Relaxed structures from a DFT study of these cases:
- the reaction C3H9OSi* + H2O → C3H10OSi + OH* at a full inhibitor layer of (dimethylamino)trimethylsilane (bound by SiMe3(NMe2) + H* → SiC3H9* + C2H7N; 3.0 per nm²) on hydroxylated monoclinic ZrO2(-111), with 4.5 bridging OH per nm²
- the reaction C3H9Si* + H2O → C3H10OSi + H* at a full inhibitor layer of (dimethylamino)trimethylsilane (bound by SiMe3(NMe2) + H* → SiC3H9* + C2H7N; 3.0 per nm²) on hydroxylated monoclinic ZrO2(-111), with 4.5 bridging OH per nm²
- H2O adsorbed on a full inhibitor layer of (dimethylamino)trimethylsilane (bound by SiMe3(NMe2) + H* → SiC3H9* + C2H7N; 3.0 per nm²) on hydroxylated monoclinic ZrO2(-111), with 4.5 bridging OH per nm²

They can include metastable forms and reference structures, such as a clean host or a free molecule. Learned potentials proposed many of the starting structures, and made any amorphous part.

A slab (C12H44O78Si4Zr36), relaxed in r2SCAN+rVV10 with the first 45 atoms held:
174
Lattice="11.9703 0 0 -4.9808 11.1149 0 0 0 30" pbc="T T F"
H 0.136 2.003 6.001
H 6.455 5.707 6.001
H 0.808 9.414 6
H 7.439 2.711 6.131
H 1.79 6.416 6.131
H -3.862 10.115 6.135
O -0.314 2.757 6.399
O 6.005 6.461 6.4
O 0.357 10.167 6.4
O 7.946 3.331 6.665
O 2.297 7.037 6.664
O -3.355 10.739 6.665
O 10.665 0.424 7.316
O 5.014 4.129 7.315
O -0.636 7.834 7.316
O 4.149 0.677 7.63
O 8.146 0.699 7.563
Zr 9.684 2.355 7.648
O -1.501 4.382 7.631
O 2.496 4.404 7.561
Zr 4.033 6.059 7.648
O -3.155 8.109 7.562
O 4.819 8.087 7.63
Zr -1.617 9.764 7.648
Zr 3.741 2.632 8.046
Zr -1.91 6.337 8.046
Zr 4.411 10.042 8.046
Zr 6.226 0.108 8.101
Zr 0.575 3.813 8.1
Zr 6.894 7.518 8.101
O 1.751 2.014 8.175
O 8.07 5.719 8.178
O 2.42 9.424 8.178
Zr 0.501 0.4 8.405
Zr 6.821 4.106 8.405
Zr 1.17 7.811 8.405
O 5.89 2.14 8.743
O 0.24 5.845 8.743
O 6.559 9.55 8.743
O -0.659 2.231 9.026
O 5.661 5.936 9.027
O 0.01 9.641 9.027
O 8.57 3.07 9.241
O 2.919 6.775 9.241
O -2.731 10.48 9.241
O 3.793 3.032 9.985
O -1.861 6.715 9.992
O 4.478 10.437 9.985
O 6.681 0.18 10.306
O 1.025 3.891 10.304
O 7.354 7.599 10.316
O 0.25 0.314 10.544
O 6.57 4.029 10.536
O 0.91 7.727 10.541
Zr 5.552 2.039 10.85
Zr -0.098 5.734 10.857
Zr 6.224 9.439 10.858
O 4.251 0.475 11.028
O -1.407 4.165 11.049
O 4.911 7.874 11.018
Zr -0.254 2.323 11.143
Zr 6.048 6.039 11.131
Zr 0.395 9.74 11.153
Zr 8.62 3.538 11.273
Zr 2.959 7.251 11.272
Zr -2.678 10.973 11.259
O 4.103 5.456 11.437
O -1.564 9.142 11.409
O 9.764 1.722 11.451
Zr 8.426 0.156 11.571
Zr 2.766 3.882 11.597
Zr -2.868 7.568 11.598
O 1.819 1.882 11.89
O 8.103 5.56 11.909
O 2.459 9.278 11.889
O 7.302 1.985 12.064
O 1.643 5.697 12.074
O -3.994 9.399 12.106
O 4.568 2.996 12.428
O -1.115 6.626 12.461
O 5.177 10.26 12.452
O -0.141 2.882 13.131
O 6.161 6.607 13.155
O 0.43 10.188 13.166
O -2.284 11.082 13.398
O 8.931 3.625 13.467
O 3.294 7.343 13.468
O 8.131 0.057 13.686
O 2.477 3.789 13.723
O -3.186 7.479 13.722
O 0.191 0.233 14.008
Zr 2.189 9.187 14.034
Zr 1.569 1.745 14.074
Zr 7.863 5.47 14.06
O 0.899 7.629 14.313
Zr -3.559 9.54 14.311
Zr 7.703 2.01 14.376
Zr 4.583 3.328 14.383
Zr 2.08 5.8 14.421
Zr -1.094 7.011 14.424
Zr 5.249 10.741 14.391
O 5.702 1.473 14.471
O 6.618 3.869 14.462
Zr -1.226 3.588 14.618
O 0.098 5.205 14.662
Zr 5.091 7.306 14.665
Zr -0.625 11.007 14.714
O 6.506 8.988 14.83
O 9.841 1.654 14.88
O 4.189 5.38 14.885
O -1.514 9.002 14.921
O 3.357 1.828 15.143
O -2.361 5.409 15.138
O 4 9.128 15.093
O 0.425 2.621 15.698
O 6.737 6.286 15.737
O 1.157 10.149 15.691
O -3.054 10.852 15.915
H 1.662 10.88 16.096
H 0.944 3.12 16.337
O 7.617 1.524 16.369
O 2.117 6.188 16.406
H -0.607 7.87 16.794
H 10.716 0.237 16.972
H 6.116 3.357 17.048
H 4.532 4.216 17.045
H -1.004 6.111 16.961
H 9.222 3.868 17.168
H 4.357 10.223 17.196
H 10.679 2.838 17.283
Si 6.36 5.86 17.295
H 4.162 7.057 17.266
H 4.556 0.746 17.44
C -0.494 6.968 17.411
C 5.539 4.183 17.474
Si -2.769 10.932 17.526
C 9.825 0.012 17.574
Si 8.646 1.479 17.639
H -0.376 10.088 17.589
C 9.693 3.043 17.712
H 5.489 8.168 17.703
H 2.14 8.964 17.705
H 8.784 6.006 17.818
Si 1.319 6.634 17.758
C 5.111 7.148 17.81
H -3.11 8.514 17.818
C -0.924 10.986 17.878
H 2.068 2.238 17.995
H 0.457 1.505 18.12
H 7.383 9.4 18.198
C 1.517 1.354 18.328
H -1.027 7.189 18.341
C -3.5 9.408 18.311
C 7.865 5.924 18.4
H 5.414 3.965 18.54
C 1.968 8.229 18.495
H 5.217 10.891 18.576
H 9.863 3.404 18.73
H 0.89 4.357 18.665
H 4.847 7.011 18.863
H 7.939 5.028 19.019
C 1.433 5.244 19.004
H -0.792 11.099 18.96
H 7.817 6.789 19.064
H 2.89 8.115 19.065
H 7.049 0.373 19.165
C 7.625 1.303 19.195
H 2.473 4.95 19.171
H 1.21 8.643 19.167
H 6.915 2.126 19.303
H 1.644 1.289 19.413
H -3.271 9.328 19.377
H 1.008 5.536 19.969
H 8.254 1.278 20.089

A slab (C12H46O79Si4Zr36), relaxed in r2SCAN+rVV10 with the first 45 atoms held:
177
Lattice="11.9703 0 0 -4.9808 11.1149 0 0 0 30" pbc="T T F"
H 0.136 2.003 6.001
H 6.455 5.707 6.001
H 0.808 9.414 6
H 7.439 2.711 6.131
H 1.79 6.416 6.131
H -3.862 10.115 6.135
O -0.314 2.757 6.399
O 6.005 6.461 6.4
O 0.357 10.167 6.4
O 7.946 3.331 6.665
O 2.297 7.037 6.664
O -3.355 10.739 6.665
O 10.665 0.424 7.316
O 5.014 4.129 7.315
O -0.636 7.834 7.316
O 4.149 0.677 7.63
O 8.146 0.699 7.563
Zr 9.684 2.355 7.648
O -1.501 4.382 7.631
O 2.496 4.404 7.561
Zr 4.033 6.059 7.648
O -3.155 8.109 7.562
O 4.819 8.087 7.63
Zr -1.617 9.764 7.648
Zr 3.741 2.632 8.046
Zr -1.91 6.337 8.046
Zr 4.411 10.042 8.046
Zr 6.226 0.108 8.101
Zr 0.575 3.813 8.1
Zr 6.894 7.518 8.101
O 1.751 2.014 8.175
O 8.07 5.719 8.178
O 2.42 9.424 8.178
Zr 0.501 0.4 8.405
Zr 6.821 4.106 8.405
Zr 1.17 7.811 8.405
O 5.89 2.14 8.743
O 0.24 5.845 8.743
O 6.559 9.55 8.743
O -0.659 2.231 9.026
O 5.661 5.936 9.027
O 0.01 9.641 9.027
O 8.57 3.07 9.241
O 2.919 6.775 9.241
O -2.731 10.48 9.241
O 3.795 3.033 9.986
O -1.861 6.722 9.994
O 4.476 10.439 9.982
O 6.677 0.183 10.308
O 1.03 3.89 10.308
O 7.355 7.588 10.31
O 0.247 0.315 10.542
O 6.575 4.034 10.539
O 0.913 7.724 10.54
Zr 5.536 2.043 10.871
Zr -0.097 5.737 10.86
Zr 6.231 9.436 10.857
O 4.243 0.465 11.044
O -1.408 4.173 11.033
O 4.918 7.874 11.036
Zr -0.258 2.33 11.129
Zr 6.061 6.036 11.136
Zr 0.403 9.737 11.133
Zr 8.62 3.553 11.268
Zr 2.966 7.243 11.263
Zr -2.685 10.944 11.268
O 9.757 1.736 11.438
O 4.112 5.45 11.434
O -1.553 9.137 11.413
Zr 8.428 0.165 11.564
Zr 2.792 3.875 11.605
Zr -2.872 7.575 11.611
O 1.811 1.869 11.883
O 8.114 5.572 11.925
O 2.479 9.273 11.872
O 7.308 1.994 12.063
O 1.651 5.692 12.076
O -4.002 9.389 12.084
O 4.545 2.949 12.449
O 5.194 10.308 12.445
O -1.114 6.629 12.469
O -0.177 2.869 13.126
O 0.472 10.2 13.139
O 6.166 6.59 13.159
O -2.341 11.027 13.447
O 8.957 3.646 13.468
O 3.3 7.339 13.459
O 8.129 0.069 13.69
O 2.473 3.779 13.738
O -3.178 7.493 13.753
Zr 1.553 1.76 14.015
Zr 2.212 9.172 14.009
Zr 7.85 5.484 14.078
O 0.209 0.231 14.162
Zr 7.719 2.059 14.325
O 6.588 3.905 14.289
O 0.913 7.621 14.298
Zr 2.081 5.788 14.412
Zr -1.088 7.022 14.43
Zr -3.564 9.529 14.423
Zr 5.24 10.732 14.386
O 5.741 1.461 14.511
Zr 4.556 3.315 14.472
Zr -1.227 3.593 14.642
Zr 5.079 7.306 14.639
O 0.091 5.206 14.665
O 6.446 8.947 14.699
Zr -0.571 10.994 14.663
O 9.799 1.65 14.918
O 4.184 5.363 14.886
O -1.462 9.03 14.913
O 3.297 1.706 15.099
O 3.981 9.138 15.111
O -2.365 5.423 15.16
O 0.452 2.632 15.672
O 1.175 10.081 15.681
O 6.671 6.331 15.815
H 1.666 10.742 16.184
H 0.973 3.159 16.286
O -3.357 10.314 16.3
O 7.584 2.14 16.412
O 2.149 6.128 16.397
H 6.123 2.734 16.653
O 5.194 3.13 16.65
H -0.379 7.98 16.745
H -0.928 6.27 16.988
H 4.436 0.74 17.097
H 5.262 4 17.06
H 9.701 4.108 17.128
H 10.365 0.273 17.198
H 3.8 10.586 17.235
H -1.095 2.766 17.32
H 5.09 8.584 17.259
H 6.777 9.086 17.309
C -0.36 7.107 17.409
Si 6.563 6.591 17.452
H -0.329 10.112 17.505
C 9.395 0.244 17.708
Si 8.586 1.934 17.697
C 9.961 3.217 17.712
H 4.253 5.583 17.68
C 6.065 8.368 17.711
Si -2.757 10.802 17.739
C -0.89 11.02 17.723
H 2.059 2.152 17.776
H 9.02 6.473 17.828
Si 1.406 6.598 17.767
H 2.293 8.884 17.754
H 0.477 1.435 18.145
C 1.553 1.339 18.301
C 5.159 5.653 18.291
C 8.123 6.107 18.325
H -0.884 7.412 18.319
H 8.189 5.02 18.38
C 2.259 8.089 18.503
H 0.788 4.336 18.584
H 4.372 0.214 18.736
H 10.192 3.579 18.718
H 5.418 4.665 18.683
H 4.612 11.015 18.727
H 3.28 7.883 18.824
H -2.897 8.544 18.787
H 5.943 8.546 18.784
C 1.369 5.175 18.979
C -3.093 9.568 19.105
H 6.755 1.318 19.244
C 7.532 2.089 19.236
H 2.372 4.803 19.203
H 4.89 6.242 19.173
H 7.032 3.058 19.301
H 8.112 6.487 19.349
H 1.754 1.467 19.369
H 1.704 8.468 19.366
H -4.121 9.617 19.466
H 0.905 5.473 19.924
H -2.436 9.787 19.952
H 8.132 1.966 20.141

A slab (C12H46O79Si4Zr36), relaxed in r2SCAN+rVV10 with the first 45 atoms held:
177
Lattice="11.9703 0 0 -4.9808 11.1149 0 0 0 30" pbc="T T F"
H 0.136 2.003 6.001
H 6.455 5.707 6.001
H 0.808 9.414 6
H 7.439 2.711 6.131
H 1.79 6.416 6.131
H -3.862 10.115 6.135
O -0.314 2.757 6.399
O 6.005 6.461 6.4
O 0.357 10.167 6.4
O 7.946 3.331 6.665
O 2.297 7.037 6.664
O -3.355 10.739 6.665
O 10.665 0.424 7.316
O 5.014 4.129 7.315
O -0.636 7.834 7.316
O 4.149 0.677 7.63
O 8.146 0.699 7.563
Zr 9.684 2.355 7.648
O -1.501 4.382 7.631
O 2.496 4.404 7.561
Zr 4.033 6.059 7.648
O -3.155 8.109 7.562
O 4.819 8.087 7.63
Zr -1.617 9.764 7.648
Zr 3.741 2.632 8.046
Zr -1.91 6.337 8.046
Zr 4.411 10.042 8.046
Zr 6.226 0.108 8.101
Zr 0.575 3.813 8.1
Zr 6.894 7.518 8.101
O 1.751 2.014 8.175
O 8.07 5.719 8.178
O 2.42 9.424 8.178
Zr 0.501 0.4 8.405
Zr 6.821 4.106 8.405
Zr 1.17 7.811 8.405
O 5.89 2.14 8.743
O 0.24 5.845 8.743
O 6.559 9.55 8.743
O -0.659 2.231 9.026
O 5.661 5.936 9.027
O 0.01 9.641 9.027
O 8.57 3.07 9.241
O 2.919 6.775 9.241
O -2.731 10.48 9.241
O 3.793 3.026 9.989
O -1.864 6.716 9.995
O 4.475 10.433 9.983
O 6.675 0.182 10.307
O 1.029 3.887 10.309
O 7.355 7.587 10.311
O 0.249 0.315 10.542
O 6.574 4.032 10.539
O 0.913 7.722 10.538
Zr 5.534 2.043 10.874
Zr -0.099 5.737 10.86
Zr 6.233 9.435 10.858
O -1.406 4.174 11.05
O 4.92 7.875 11.044
O 4.245 0.466 11.061
Zr -0.257 2.328 11.131
Zr 6.062 6.034 11.136
Zr 0.405 9.732 11.127
Zr 8.619 3.551 11.269
Zr 2.967 7.241 11.264
Zr -2.686 10.942 11.269
O 9.754 1.735 11.43
O 4.11 5.449 11.427
O -1.558 9.139 11.406
Zr 8.43 0.164 11.563
Zr 2.792 3.873 11.608
Zr -2.874 7.574 11.616
O 1.812 1.865 11.891
O 8.113 5.568 11.93
O 2.481 9.27 11.87
O 7.308 1.992 12.062
O 1.651 5.688 12.076
O -4.003 9.39 12.087
O 5.205 10.322 12.445
O 4.551 2.967 12.456
O -1.107 6.649 12.464
O -0.19 2.829 13.132
O 0.466 10.16 13.134
O 6.159 6.571 13.158
O 8.937 3.634 13.472
O 3.289 7.338 13.459
O -2.351 11.029 13.459
O 8.125 0.056 13.683
O 2.467 3.764 13.74
O -3.182 7.487 13.756
Zr 1.549 1.76 14.029
Zr 2.208 9.163 14.013
Zr 7.837 5.479 14.093
O 0.214 0.231 14.225
Zr 7.709 2.039 14.325
O 5.726 1.441 14.441
O 6.588 3.884 14.369
Zr 2.074 5.775 14.408
Zr -1.093 7.012 14.43
O 0.918 7.611 14.351
Zr -3.568 9.517 14.441
Zr 5.236 10.723 14.39
Zr 4.558 3.318 14.482
Zr -1.24 3.584 14.638
O 0.069 5.19 14.607
Zr 5.078 7.3 14.64
Zr -0.569 10.982 14.64
O 6.438 8.939 14.679
O 9.786 1.641 14.926
O 4.17 5.367 14.865
O -1.461 9.026 14.913
O 3.296 1.705 15.142
O 3.976 9.135 15.114
O -2.371 5.418 15.159
O 0.452 2.665 15.685
O 1.171 10.103 15.684
O 6.668 6.329 15.793
H 1.679 10.781 16.149
H 0.966 3.276 16.226
O -3.38 10.22 16.347
O 7.529 1.98 16.415
O 2.075 5.97 16.406
H 6.106 2.607 16.668
O 5.197 3.058 16.67
H -0.399 7.9 16.761
H -0.984 6.202 17.001
H 4.452 0.512 17.114
H 4.592 2.482 17.149
H 9.604 4.044 17.091
H 10.33 0.2 17.204
H 5.049 8.536 17.233
H -1.161 2.729 17.293
H 6.737 9.025 17.326
Si 6.504 6.525 17.443
C -0.396 7.024 17.424
H 3.786 10.492 17.377
H 4.216 5.536 17.589
H -0.383 9.945 17.649
Si 8.543 1.854 17.706
H 1.999 2.07 17.711
C 9.889 3.167 17.684
C 6.012 8.307 17.704
H 2.263 8.768 17.683
C 9.389 0.186 17.766
H 8.965 6.445 17.846
Si 1.366 6.491 17.777
Si -2.802 10.711 17.789
C -0.925 10.877 17.811
H 0.454 1.361 18.179
C 5.106 5.566 18.223
C 1.536 1.275 18.3
C 8.066 6.06 18.326
H -0.913 7.339 18.334
H 8.147 4.974 18.376
H 5.376 4.54 18.46
C 2.247 7.991 18.452
H 10.118 3.551 18.682
H 0.751 4.249 18.652
H 3.275 7.783 18.749
H 4.336 0.134 18.803
H 5.861 8.477 18.774
H 4.672 11.027 18.792
H -2.957 8.49 18.907
C 1.333 5.098 19.022
C 7.479 2.035 19.235
H 6.936 2.983 19.249
H 2.342 4.74 19.24
H 4.846 6.076 19.156
C -3.183 9.52 19.178
H 6.741 1.228 19.283
H 1.719 8.395 19.321
H 1.775 1.456 19.352
H 8.034 6.43 19.355
H -4.227 9.564 19.488
H 0.879 5.418 19.965
H -2.57 9.781 20.045
H 8.08 1.984 20.147

A slab (C12H44O78Si4Zr36), relaxed in r2SCAN+rVV10 with the first 45 atoms held:
174
Lattice="11.9703 0 0 -4.9808 11.1149 0 0 0 30" pbc="T T F"
H 0.136 2.003 6.001
H 6.455 5.707 6.001
H 0.808 9.414 6
H 7.439 2.711 6.131
H 1.79 6.416 6.131
H -3.862 10.115 6.135
O -0.314 2.757 6.399
O 6.005 6.461 6.4
O 0.357 10.167 6.4
O 7.946 3.331 6.665
O 2.297 7.037 6.664
O -3.355 10.739 6.665
O 10.665 0.424 7.316
O 5.014 4.129 7.315
O -0.636 7.834 7.316
O 4.149 0.677 7.63
O 8.146 0.699 7.563
Zr 9.684 2.355 7.648
O -1.501 4.382 7.631
O 2.496 4.404 7.561
Zr 4.033 6.059 7.648
O -3.155 8.109 7.562
O 4.819 8.087 7.63
Zr -1.617 9.764 7.648
Zr 3.741 2.632 8.046
Zr -1.91 6.337 8.046
Zr 4.411 10.042 8.046
Zr 6.226 0.108 8.101
Zr 0.575 3.813 8.1
Zr 6.894 7.518 8.101
O 1.751 2.014 8.175
O 8.07 5.719 8.178
O 2.42 9.424 8.178
Zr 0.501 0.4 8.405
Zr 6.821 4.106 8.405
Zr 1.17 7.811 8.405
O 5.89 2.14 8.743
O 0.24 5.845 8.743
O 6.559 9.55 8.743
O -0.659 2.231 9.026
O 5.661 5.936 9.027
O 0.01 9.641 9.027
O 8.57 3.07 9.241
O 2.919 6.775 9.241
O -2.731 10.48 9.241
O 3.792 3.032 9.985
O -1.861 6.713 9.992
O 4.478 10.437 9.985
O 6.681 0.18 10.306
O 1.025 3.89 10.304
O 7.354 7.599 10.316
O 0.25 0.314 10.545
O 6.57 4.029 10.535
O 0.91 7.727 10.541
Zr 5.552 2.039 10.85
Zr -0.098 5.734 10.857
Zr 6.224 9.439 10.858
O 4.251 0.476 11.029
O -1.407 4.165 11.05
O 4.911 7.874 11.018
Zr -0.254 2.322 11.144
Zr 6.048 6.039 11.131
Zr 0.395 9.74 11.154
Zr 8.619 3.538 11.273
Zr 2.959 7.251 11.273
Zr -2.677 10.974 11.258
O 4.103 5.456 11.436
O -1.565 9.142 11.408
O 9.764 1.721 11.451
Zr 8.426 0.156 11.571
Zr 2.766 3.882 11.598
Zr -2.868 7.568 11.597
O 1.819 1.882 11.891
O 8.104 5.559 11.909
O 2.458 9.278 11.889
O 7.302 1.985 12.063
O 1.643 5.697 12.074
O -3.994 9.399 12.106
O 4.568 2.997 12.428
O -1.114 6.627 12.461
O 5.177 10.261 12.452
O -0.142 2.878 13.133
O 6.161 6.606 13.154
O 0.429 10.186 13.166
O -2.284 11.081 13.397
O 8.931 3.624 13.467
O 3.293 7.343 13.468
O 8.131 0.057 13.685
O 2.477 3.789 13.723
O -3.186 7.478 13.722
O 0.191 0.232 14.01
Zr 2.188 9.188 14.034
Zr 1.568 1.743 14.076
Zr 7.863 5.47 14.06
O 0.9 7.628 14.317
Zr -3.559 9.538 14.309
Zr 7.702 2.009 14.376
Zr 4.583 3.328 14.382
Zr 2.08 5.799 14.423
Zr -1.094 7.009 14.424
Zr 5.248 10.74 14.391
O 5.7 1.473 14.466
O 6.618 3.869 14.463
Zr -1.227 3.586 14.619
O 0.097 5.204 14.66
Zr 5.091 7.306 14.664
Zr -0.627 11.007 14.716
O 6.507 8.987 14.831
O 9.84 1.653 14.882
O 4.189 5.381 14.885
O -1.515 9 14.921
O 3.358 1.829 15.144
O -2.361 5.409 15.139
O 4 9.128 15.092
O 0.425 2.62 15.699
O 6.737 6.286 15.736
O 1.156 10.153 15.691
O -3.046 10.855 15.91
H 1.661 10.888 16.092
H 0.944 3.115 16.342
O 7.609 1.52 16.368
O 2.117 6.183 16.408
H -0.612 7.859 16.8
H 10.696 0.222 16.976
H 6.1 3.357 17.047
H 4.521 4.228 17.042
H -1.001 6.099 16.97
H 9.214 3.861 17.167
H 4.335 10.214 17.21
H 10.669 2.828 17.284
Si 6.359 5.86 17.295
H 4.169 7.071 17.261
C -0.494 6.958 17.419
H 4.558 0.736 17.452
C 5.528 4.188 17.472
Si -2.768 10.925 17.524
C 9.806 0.003 17.583
Si 8.633 1.475 17.643
H -0.378 10.077 17.591
C 9.684 3.036 17.713
H 5.499 8.171 17.712
H 2.059 8.989 17.698
H 8.784 5.991 17.821
Si 1.322 6.634 17.761
C 5.116 7.152 17.811
H -3.102 8.504 17.808
C -0.926 10.975 17.884
H 2.066 2.228 18.011
H 0.454 1.493 18.114
H 7.382 9.385 18.167
C 1.511 1.341 18.331
H -1.026 7.178 18.349
C -3.503 9.396 18.296
C 7.863 5.917 18.401
H 5.4 3.971 18.538
C 1.96 8.238 18.487
H 5.202 10.886 18.584
H 9.855 3.4 18.73
H 0.921 4.354 18.674
H 4.844 7.008 18.86
H 7.93 5.022 19.023
C 1.448 5.251 19.014
H 2.914 8.151 19.003
H -0.798 11.082 18.966
H 7.82 6.784 19.062
H 7.026 0.381 19.166
C 7.608 1.307 19.196
H 2.492 4.973 19.187
H 1.225 8.615 19.205
H 6.904 2.135 19.303
H 1.628 1.268 19.417
H -3.289 9.317 19.365
H 1.013 5.537 19.975
H 8.236 1.278 20.091

A slab (C12H46O79Si4Zr36), relaxed in r2SCAN+rVV10 with the first 45 atoms held:
177
Lattice="11.9703 0 0 -4.9808 11.1149 0 0 0 30" pbc="T T F"
H 0.136 2.003 6.001
H 6.455 5.707 6.001
H 0.808 9.414 6
H 7.439 2.711 6.131
H 1.79 6.416 6.131
H -3.862 10.115 6.135
O -0.314 2.757 6.399
O 6.005 6.461 6.4
O 0.357 10.167 6.4
O 7.946 3.331 6.665
O 2.297 7.037 6.664
O -3.355 10.739 6.665
O 10.665 0.424 7.316
O 5.014 4.129 7.315
O -0.636 7.834 7.316
O 4.149 0.677 7.63
O 8.146 0.699 7.563
Zr 9.684 2.355 7.648
O -1.501 4.382 7.631
O 2.496 4.404 7.561
Zr 4.033 6.059 7.648
O -3.155 8.109 7.562
O 4.819 8.087 7.63
Zr -1.617 9.764 7.648
Zr 3.741 2.632 8.046
Zr -1.91 6.337 8.046
Zr 4.411 10.042 8.046
Zr 6.226 0.108 8.101
Zr 0.575 3.813 8.1
Zr 6.894 7.518 8.101
O 1.751 2.014 8.175
O 8.07 5.719 8.178
O 2.42 9.424 8.178
Zr 0.501 0.4 8.405
Zr 6.821 4.106 8.405
Zr 1.17 7.811 8.405
O 5.89 2.14 8.743
O 0.24 5.845 8.743
O 6.559 9.55 8.743
O -0.659 2.231 9.026
O 5.661 5.936 9.027
O 0.01 9.641 9.027
O 8.57 3.07 9.241
O 2.919 6.775 9.241
O -2.731 10.48 9.241
O 3.797 3.03 9.984
O -1.853 6.733 9.992
O 4.477 10.452 9.98
O 6.678 0.184 10.306
O 1.034 3.899 10.309
O 7.355 7.597 10.314
O 0.248 0.317 10.54
O 6.571 4.036 10.541
O 0.913 7.723 10.543
Zr 5.543 2.04 10.866
Zr -0.102 5.735 10.856
Zr 6.231 9.445 10.856
O 4.244 0.462 11.033
O -1.417 4.171 10.991
O 4.917 7.879 11.003
Zr -0.263 2.331 11.125
Zr 0.406 9.738 11.146
Zr 6.046 6.048 11.153
Zr 8.616 3.557 11.267
Zr 2.97 7.267 11.254
Zr -2.681 10.949 11.268
O 4.103 5.452 11.433
O -1.545 9.131 11.439
O 9.765 1.739 11.46
Zr 8.423 0.164 11.569
Zr 2.796 3.867 11.597
Zr -2.878 7.576 11.603
O 1.812 1.869 11.879
O 8.092 5.589 11.913
O 2.476 9.29 11.875
O 7.308 1.993 12.062
O 1.66 5.696 12.093
O -4 9.396 12.091
O 4.55 2.941 12.446
O 5.18 10.29 12.438
O -1.156 6.556 12.468
O -0.133 2.971 13.1
O 0.488 10.247 13.146
O 6.124 6.599 13.195
O 8.955 3.667 13.444
O 3.355 7.37 13.409
O -2.316 11.043 13.438
O 8.133 0.083 13.699
O 2.48 3.781 13.726
O -3.175 7.513 13.743
O 0.202 0.252 14.033
Zr 1.567 1.768 14.015
O 0.864 7.638 14.034
Zr 2.224 9.163 14.037
Zr 7.849 5.502 14.05
Zr 7.725 2.072 14.332
O 6.597 3.91 14.295
Zr 2.101 5.834 14.302
Zr -1.076 7.051 14.408
Zr -3.577 9.556 14.404
Zr 5.252 10.764 14.369
O 5.75 1.468 14.549
Zr 4.566 3.31 14.464
Zr -1.21 3.624 14.611
Zr 5.027 7.307 14.722
Zr -0.567 10.999 14.665
O 0.192 5.27 14.821
O 6.466 8.977 14.776
O 9.82 1.71 14.869
O 4.16 5.329 14.896
O -1.485 9.028 14.955
O 3.311 1.721 15.108
O -2.322 5.425 15.108
O 4.02 9.191 15.08
O 0.399 2.598 15.65
O 1.131 10.027 15.692
O 6.731 6.325 15.779
O 2.569 7.008 16.011
O -3.347 10.578 16.202
H 0.918 3.025 16.339
H 1.632 10.574 16.306
O 7.623 2.099 16.424
H 6.101 2.761 16.687
O 5.215 3.23 16.678
H 5.411 4.138 16.94
H -0.3 7.805 16.852
H 4.324 10.702 16.892
H 10.749 0.637 17.051
H -0.242 6.033 17.137
H -2.915 8.138 17.07
H 9.438 4.233 17.247
H -2.54 6.419 17.221
H 4.542 0.449 17.359
H 2.493 2.424 17.363
Si 7.022 6.703 17.364
H 6.073 8.996 17.389
C 9.78 0.372 17.49
H -1.157 3.139 17.506
C 0.103 7.007 17.491
Si 1.967 7.128 17.527
H 4.781 7.795 17.502
C -3.182 7.216 17.593
H -0.689 9.807 17.563
Si 8.673 1.883 17.668
H 3.095 9.329 17.718
Si -2.866 11.091 17.677
C 9.799 3.387 17.837
C 5.802 8.035 17.826
C -1.022 10.794 17.885
C 1.934 1.805 18.068
H 0.895 2.13 18.142
H 2.483 4.749 18.09
H 7.297 4.363 18.19
C 2.408 8.761 18.344
C 6.755 5.251 18.515
H -0.328 7.173 18.482
H 1.511 9.366 18.493
H 4.986 11.029 18.465
C 2.632 5.72 18.569
H -2.943 7.356 18.65
H 5.711 4.977 18.683
H 3.704 5.839 18.747
H 9.886 3.74 18.868
H 5.744 8.158 18.91
H -0.748 10.914 18.938
H 7.088 0.687 19.129
H 2.388 1.963 19.053
H -3.79 9.199 19.088
C -3.81 10.285 19.08
H 7.115 10.6 19.057
C 7.654 1.62 19.215
H 2.886 8.624 19.316
H 6.939 2.424 19.397
H 7.159 5.527 19.495
H 2.143 5.685 19.547
H -3.386 10.638 20.025
H 8.294 1.532 20.097
